Relaxed structures from a DFT study of the fcc Rh(111) / 1 atomic plane of rock-salt TiN(001) / fcc Rh(111) junction

They can include metastable forms and reference structures, such as a clean host or a free molecule. Learned potentials proposed many of the starting structures, and made any amorphous part.

The stack (N11Rh158Ti11), relaxed in r2SCAN under constraints:
180
Lattice="9.6145 0 0 2.9341 10.3556 0 0 0 36" pbc="T T F"
Rh 4.054 0.24 6.5
Rh 6.641 0.887 6.5
Rh 9.228 1.534 6.5
Rh 2.2 2.181 6.5
Rh 4.787 2.829 6.5
Rh 7.374 3.476 6.5
Rh 9.961 4.123 6.5
Rh 2.934 4.77 6.5
Rh 5.521 5.418 6.5
Rh 8.108 6.065 6.5
Rh 10.695 6.712 6.5
Rh 3.667 7.359 6.5
Rh 6.254 8.006 6.5
Rh 8.841 8.654 6.5
Rh 11.428 9.301 6.5
Rh 4.401 9.948 6.5
Rh 8.124 0.451 8.698
Rh 1.096 1.098 8.698
Rh 3.683 1.745 8.698
Rh 6.27 2.392 8.698
Rh 8.857 3.04 8.698
Rh 1.83 3.687 8.698
Rh 4.417 4.334 8.698
Rh 7.004 4.981 8.698
Rh 9.591 5.628 8.698
Rh 2.563 6.276 8.698
Rh 5.15 6.923 8.698
Rh 7.737 7.57 8.698
Rh 10.324 8.217 8.698
Rh 3.297 8.865 8.698
Rh 5.884 9.512 8.698
Rh 8.471 10.159 8.698
Rh 2.582 0.667 10.846
Rh 5.175 1.318 10.846
Rh 9.607 0.014 10.858
Rh 7.761 1.966 10.857
Rh 10.343 2.611 10.871
Rh 3.317 3.26 10.882
Rh 5.905 3.902 10.896
Rh 8.487 4.543 10.896
Rh 11.073 5.189 10.898
Rh 4.049 5.835 10.898
Rh 6.632 6.477 10.891
Rh 9.216 7.124 10.879
Rh 11.8 7.773 10.867
Rh 4.774 8.414 10.857
Rh 7.362 9.059 10.854
Rh 9.953 9.711 10.859
Rh 4.076 0.226 12.978
Rh 6.669 0.875 13.006
Rh 11.43 9.289 13.048
Rh 4.421 9.943 13.007
Rh 9.243 1.52 13.053
Rh 2.198 2.176 13.062
Rh 4.794 2.811 13.079
Rh 7.388 3.445 13.114
Rh 9.976 4.086 13.116
Rh 2.949 4.741 13.118
Rh 5.539 5.403 13.133
Rh 8.113 6.06 13.094
Rh 10.688 6.708 13.086
Rh 3.656 7.349 13.056
Rh 6.239 7.983 13.076
Rh 8.837 8.626 13.066
Rh 8.48 10.177 15.148
Rh 8.137 0.439 15.237
Rh 3.686 1.692 15.209
Rh 2.556 6.314 15.248
Rh 3.295 8.878 15.221
Rh 5.893 9.536 15.182
Rh 1.115 1.058 15.287
Rh 6.279 2.325 15.294
Rh 7.082 4.978 15.337
Rh 9.613 5.655 15.257
Rh 8.884 2.979 15.383
Rh 1.874 3.681 15.422
Rh 4.49 4.32 15.376
Rh 5.097 6.961 15.35
Rh 7.709 7.598 15.374
Rh 10.321 8.246 15.41
Ti 4.252 2.418 17.51
Ti 7.114 3.292 17.534
N 5.059 4.247 17.541
Ti 9.908 4.245 17.548
Ti 3.159 5.172 17.515
Ti 6.164 6.118 17.533
Ti 9.102 7.023 17.518
N 4.298 7.06 17.534
Ti 2.33 7.963 17.523
N 7.178 7.964 17.542
Ti 5.093 8.914 17.506
Ti 7.996 9.846 17.55
N 2.197 3.306 17.587
N 7.962 5.142 17.567
N 10.037 8.904 17.597
Ti 1.288 1.432 17.666
N 6.098 1.449 17.749
N 8.973 2.334 17.743
Ti 7.981 0.411 17.901
N 3.231 9.848 17.91
N 10.932 6.084 17.955
N 3.169 0.475 18.09
Rh 1.882 3.685 19.74
Rh 4.513 4.325 19.684
Rh 7.1 5.013 19.718
Rh 5.085 7.032 19.717
Rh 7.693 7.661 19.678
Rh 10.305 8.393 19.733
Rh 6.266 2.307 19.775
Rh 8.871 2.98 19.765
Rh 9.643 5.737 19.78
Rh 2.538 6.398 19.781
Rh 3.279 9.048 19.821
Rh 3.609 1.705 19.864
Rh 5.91 9.608 19.859
Rh 8.534 10.212 19.97
Rh 7.394 3.473 21.946
Rh 9.977 4.122 21.945
Rh 2.957 4.793 21.945
Rh 5.546 5.441 21.922
Rh 8.136 6.09 21.938
Rh 6.699 0.921 22.042
Rh 9.257 1.546 21.956
Rh 2.19 2.215 21.988
Rh 4.795 2.846 21.957
Rh 10.706 6.761 22.002
Rh 3.66 7.391 21.967
Rh 6.241 8.032 21.961
Rh 8.852 8.673 21.993
Rh 11.45 9.359 21.972
Rh 4.412 10.003 22.002
Rh 4.073 0.274 22.084
Rh 9.615 0.06 24.184
Rh 2.578 0.709 24.201
Rh 5.179 1.363 24.201
Rh 7.771 2.005 24.188
Rh 10.348 2.647 24.176
Rh 3.323 3.3 24.171
Rh 5.914 3.952 24.165
Rh 8.498 4.59 24.159
Rh 11.088 5.233 24.168
Rh 4.064 5.873 24.165
Rh 6.641 6.517 24.165
Rh 9.227 7.171 24.172
Rh 11.819 7.823 24.177
Rh 4.785 8.464 24.18
Rh 7.367 9.104 24.19
Rh 9.966 9.759 24.191
Rh 8.131 0.496 26.351
Rh 1.104 1.143 26.351
Rh 3.691 1.791 26.351
Rh 6.278 2.438 26.351
Rh 8.865 3.085 26.351
Rh 1.837 3.732 26.351
Rh 4.424 4.379 26.351
Rh 7.011 5.027 26.351
Rh 9.598 5.674 26.351
Rh 2.571 6.321 26.351
Rh 5.158 6.968 26.351
Rh 7.745 7.616 26.351
Rh 10.332 8.263 26.351
Rh 3.304 8.91 26.351
Rh 5.891 9.557 26.351
Rh 8.478 10.204 26.351
Rh 4.061 0.285 28.548
Rh 6.648 0.932 28.548
Rh 9.235 1.58 28.548
Rh 2.208 2.227 28.548
Rh 4.795 2.874 28.548
Rh 7.382 3.521 28.548
Rh 9.969 4.168 28.548
Rh 2.941 4.816 28.548
Rh 5.528 5.463 28.548
Rh 8.115 6.11 28.548
Rh 10.702 6.757 28.548
Rh 3.675 7.405 28.548
Rh 6.262 8.052 28.548
Rh 8.849 8.699 28.548
Rh 11.436 9.346 28.548
Rh 4.408 9.993 28.548

One of the parted halves (N11Rh80Ti11), relaxed in r2SCAN with the first 32 atoms held:
102
Lattice="9.6145 0 0 2.9341 10.3556 0 0 0 36" pbc="T T F"
Rh 4.054 0.24 6.5
Rh 6.641 0.887 6.5
Rh 9.228 1.534 6.5
Rh 2.2 2.181 6.5
Rh 4.787 2.829 6.5
Rh 7.374 3.476 6.5
Rh 9.961 4.123 6.5
Rh 2.934 4.77 6.5
Rh 5.521 5.418 6.5
Rh 8.108 6.065 6.5
Rh 10.695 6.712 6.5
Rh 3.667 7.359 6.5
Rh 6.254 8.006 6.5
Rh 8.841 8.654 6.5
Rh 11.428 9.301 6.5
Rh 4.401 9.948 6.5
Rh 8.124 0.451 8.698
Rh 1.096 1.098 8.698
Rh 3.683 1.745 8.698
Rh 6.27 2.392 8.698
Rh 8.857 3.04 8.698
Rh 1.83 3.687 8.698
Rh 4.417 4.334 8.698
Rh 7.004 4.981 8.698
Rh 9.591 5.628 8.698
Rh 2.563 6.276 8.698
Rh 5.15 6.923 8.698
Rh 7.737 7.57 8.698
Rh 10.324 8.217 8.698
Rh 3.297 8.865 8.698
Rh 5.884 9.512 8.698
Rh 8.471 10.159 8.698
Rh 9.606 0.015 10.83
Rh 2.583 0.673 10.828
Rh 5.17 1.324 10.834
Rh 7.758 1.974 10.85
Rh 4.774 8.404 10.849
Rh 7.363 9.057 10.849
Rh 9.952 9.711 10.844
Rh 10.347 2.62 10.873
Rh 3.317 3.257 10.901
Rh 5.904 3.9 10.898
Rh 8.491 4.546 10.901
Rh 11.078 5.189 10.909
Rh 4.043 5.834 10.903
Rh 6.628 6.473 10.887
Rh 9.215 7.118 10.876
Rh 11.8 7.756 10.869
Rh 4.058 0.233 12.965
Rh 6.644 0.896 12.979
Rh 9.232 1.541 13.013
Rh 8.849 8.617 13.044
Rh 11.44 9.281 12.995
Rh 4.413 9.934 12.951
Rh 2.211 2.165 13.085
Rh 4.802 2.786 13.13
Rh 9.984 4.1 13.143
Rh 2.942 4.756 13.134
Rh 5.523 5.404 13.121
Rh 8.095 6.053 13.116
Rh 10.681 6.708 13.116
Rh 3.649 7.332 13.114
Rh 6.25 7.962 13.067
Rh 7.393 3.445 13.156
Rh 8.141 0.468 15.115
Rh 5.879 9.495 15.097
Rh 8.474 10.16 15.082
Rh 1.101 1.067 15.188
Rh 3.305 8.886 15.181
Rh 4.436 4.349 15.287
Rh 7.002 5.008 15.33
Rh 9.57 5.681 15.283
Rh 3.683 1.636 15.406
Rh 10.325 8.316 15.413
Rh 6.295 2.371 15.488
Rh 8.925 3.061 15.494
Rh 1.94 3.661 15.492
Rh 2.463 6.307 15.504
Rh 5.09 6.91 15.517
Rh 7.719 7.587 15.509
Ti 8.45 10.16 17.345
Ti 8.488 0.784 17.381
Ti 1.737 1.706 17.434
Ti 2.633 8.253 17.438
Ti 5.479 9.175 17.381
N 3.601 0.818 17.535
Ti 4.62 2.729 17.5
Ti 10.266 4.519 17.509
Ti 3.721 5.434 17.534
Ti 9.375 7.231 17.518
N 10.387 9.14 17.537
N 6.472 1.731 17.583
N 9.31 2.663 17.615
N 2.568 3.58 17.635
Ti 7.412 3.637 17.576
Ti 6.586 6.322 17.608
N 1.809 6.379 17.636
N 4.681 7.298 17.631
N 7.518 8.229 17.595
N 3.654 10.155 17.763
N 5.523 4.503 18.012
N 8.463 5.454 18.017

One of the parted halves (Rh80), relaxed in r2SCAN with the first 32 atoms held:
80
Lattice="9.6145 0 0 2.9341 10.3556 0 0 0 36" pbc="T T F"
Rh 8.228 0.589 26.476
Rh 1.201 1.236 26.476
Rh 3.788 1.883 26.476
Rh 6.375 2.53 26.476
Rh 8.962 3.178 26.476
Rh 1.934 3.825 26.476
Rh 4.521 4.472 26.476
Rh 7.108 5.119 26.476
Rh 9.695 5.766 26.476
Rh 2.668 6.414 26.476
Rh 5.255 7.061 26.476
Rh 7.842 7.708 26.476
Rh 10.429 8.355 26.476
Rh 3.401 9.003 26.476
Rh 5.988 9.65 26.476
Rh 8.575 10.297 26.476
Rh 4.158 0.378 28.674
Rh 6.745 1.025 28.674
Rh 9.332 1.672 28.674
Rh 2.305 2.319 28.674
Rh 4.892 2.967 28.674
Rh 7.479 3.614 28.674
Rh 10.066 4.261 28.674
Rh 3.038 4.908 28.674
Rh 5.625 5.555 28.674
Rh 8.212 6.203 28.674
Rh 10.799 6.85 28.674
Rh 3.772 7.497 28.674
Rh 6.359 8.144 28.674
Rh 8.946 8.792 28.674
Rh 11.533 9.439 28.674
Rh 4.505 10.086 28.674
Rh 8.236 0.574 19.941
Rh 1.21 1.222 19.941
Rh 3.796 1.87 19.941
Rh 6.383 2.516 19.941
Rh 8.97 3.164 19.941
Rh 1.943 3.811 19.94
Rh 4.529 4.459 19.941
Rh 7.117 5.106 19.94
Rh 9.704 5.754 19.94
Rh 2.676 6.401 19.941
Rh 5.263 7.048 19.941
Rh 7.85 7.694 19.94
Rh 10.437 8.342 19.941
Rh 3.409 8.989 19.941
Rh 5.997 9.636 19.941
Rh 8.584 10.284 19.941
Rh 4.166 0.364 22.095
Rh 6.753 1.011 22.096
Rh 9.34 1.659 22.096
Rh 2.313 2.305 22.095
Rh 4.9 2.953 22.096
Rh 7.487 3.6 22.096
Rh 10.073 4.247 22.097
Rh 3.046 4.895 22.096
Rh 5.633 5.541 22.096
Rh 8.22 6.189 22.095
Rh 10.808 6.836 22.097
Rh 3.779 7.483 22.095
Rh 6.366 8.131 22.097
Rh 8.954 8.778 22.096
Rh 11.541 9.425 22.095
Rh 4.513 10.071 22.097
Rh 0.096 0.153 24.289
Rh 2.683 0.8 24.289
Rh 5.27 1.447 24.288
Rh 7.857 2.095 24.289
Rh 0.83 2.742 24.289
Rh 3.417 3.389 24.288
Rh 6.004 4.036 24.289
Rh 8.591 4.683 24.289
Rh 1.563 5.331 24.289
Rh 4.15 5.977 24.289
Rh 6.737 6.625 24.289
Rh 9.324 7.272 24.288
Rh 2.296 7.919 24.289
Rh 4.884 8.567 24.289
Rh 7.471 9.214 24.288
Rh 10.058 9.861 24.289

One of the parted halves (Rh80, net moment 12.9 μB), relaxed in r2SCAN with the first 32 atoms held:
80
Lattice="9.6145 0 0 2.9341 10.3556 0 0 0 36" pbc="T T F"
Rh 8.228 0.589 26.476
Rh 1.201 1.236 26.476
Rh 3.788 1.883 26.476
Rh 6.375 2.53 26.476
Rh 8.962 3.178 26.476
Rh 1.934 3.825 26.476
Rh 4.521 4.472 26.476
Rh 7.108 5.119 26.476
Rh 9.695 5.766 26.476
Rh 2.668 6.414 26.476
Rh 5.255 7.061 26.476
Rh 7.842 7.708 26.476
Rh 10.429 8.355 26.476
Rh 3.401 9.003 26.476
Rh 5.988 9.65 26.476
Rh 8.575 10.297 26.476
Rh 4.158 0.378 28.674
Rh 6.745 1.025 28.674
Rh 9.332 1.672 28.674
Rh 2.305 2.319 28.674
Rh 4.892 2.967 28.674
Rh 7.479 3.614 28.674
Rh 10.066 4.261 28.674
Rh 3.038 4.908 28.674
Rh 5.625 5.555 28.674
Rh 8.212 6.203 28.674
Rh 10.799 6.85 28.674
Rh 3.772 7.497 28.674
Rh 6.359 8.144 28.674
Rh 8.946 8.792 28.674
Rh 11.533 9.439 28.674
Rh 4.505 10.086 28.674
Rh 8.237 0.575 19.939
Rh 1.21 1.222 19.939
Rh 3.796 1.87 19.939
Rh 6.384 2.517 19.939
Rh 8.97 3.164 19.939
Rh 1.943 3.811 19.938
Rh 4.53 4.459 19.939
Rh 7.117 5.106 19.938
Rh 9.704 5.753 19.938
Rh 2.676 6.4 19.938
Rh 5.264 7.048 19.938
Rh 7.85 7.695 19.939
Rh 10.438 8.342 19.939
Rh 3.41 8.989 19.939
Rh 5.997 9.636 19.939
Rh 8.584 10.284 19.939
Rh 4.167 0.364 22.096
Rh 6.754 1.011 22.096
Rh 9.341 1.658 22.096
Rh 2.313 2.305 22.096
Rh 4.9 2.953 22.096
Rh 7.487 3.6 22.096
Rh 10.074 4.247 22.096
Rh 3.047 4.894 22.096
Rh 5.634 5.541 22.096
Rh 8.221 6.189 22.096
Rh 10.808 6.836 22.096
Rh 3.78 7.483 22.096
Rh 6.367 8.13 22.096
Rh 8.954 8.777 22.096
Rh 11.541 9.425 22.096
Rh 4.514 10.072 22.096
Rh 0.096 0.153 24.288
Rh 2.683 0.8 24.288
Rh 5.271 1.447 24.288
Rh 7.858 2.094 24.288
Rh 0.83 2.742 24.288
Rh 3.417 3.389 24.288
Rh 6.004 4.036 24.288
Rh 8.591 4.683 24.288
Rh 1.564 5.33 24.288
Rh 4.151 5.977 24.288
Rh 6.738 6.625 24.288
Rh 9.325 7.272 24.288
Rh 2.297 7.919 24.288
Rh 4.884 8.566 24.288
Rh 7.471 9.214 24.288
Rh 10.058 9.861 24.288
